Relaxed structures from a DFT study of one Cs atom on free-standing graphene with a six-atom hole (one ring) whose 6 rim atoms are replaced by N

They can include metastable forms and reference structures, such as a clean host or a free molecule. Learned potentials proposed many of the starting structures, and made any amorphous part.

A slab (C60CsN6), relaxed in r2SCAN+rVV10:
67
Lattice="14.7285 0 0 -7.3642 12.7552 0 0 0 14" pbc="T T F"
C 3.62 0.741 6.401
C 6.128 0.707 6.384
C 8.599 0.707 6.39
C 11.105 0.738 6.412
N 2.459 1.424 6.417
C 4.886 1.412 6.386
C 7.361 1.414 6.385
C 9.836 1.411 6.397
N 12.263 1.423 6.424
N 0.002 2.843 6.421
C 2.453 2.771 6.402
C 4.897 2.829 6.385
C 7.363 2.834 6.385
C 9.83 2.828 6.394
C 12.277 2.768 6.41
C -1.171 3.507 6.407
C 1.172 3.511 6.404
C 3.664 3.531 6.387
C 6.131 3.543 6.383
C 8.591 3.543 6.388
C 11.06 3.531 6.395
C -1.222 4.939 6.391
C 1.223 4.939 6.389
C 3.676 4.955 6.384
C 6.136 4.961 6.384
C 8.591 4.961 6.387
C 11.051 4.953 6.389
C -2.454 5.662 6.387
C -0.001 5.657 6.387
C 2.451 5.662 6.384
C 4.903 5.672 6.384
C 7.361 5.674 6.387
C 9.819 5.672 6.387
C -2.458 7.083 6.384
C 0.001 7.082 6.384
C 2.459 7.083 6.385
C 4.91 7.093 6.388
C 7.362 7.099 6.391
C 9.815 7.094 6.387
C -3.69 7.802 6.385
C -1.23 7.794 6.383
C 1.226 7.795 6.385
C 3.685 7.8 6.389
C 6.138 7.816 6.394
C 8.583 7.817 6.392
C -3.699 9.225 6.388
C -1.23 9.213 6.382
C 1.231 9.213 6.386
C 3.698 9.225 6.396
C 6.19 9.244 6.41
C 8.532 9.249 6.406
C -2.468 9.928 6.385
C -0.001 9.922 6.384
C 2.464 9.926 6.393
N 7.36 9.913 6.423
C -4.915 9.988 6.403
C 4.909 9.984 6.412
N -4.902 11.333 6.414
C -2.475 11.345 6.386
C 0 11.341 6.385
C 2.476 11.343 6.396
N 4.902 11.332 6.428
C -3.744 12.018 6.4
C -1.238 12.048 6.384
C 1.234 12.049 6.39
C 3.741 12.015 6.413
Cs 0.001 0.001 7.618
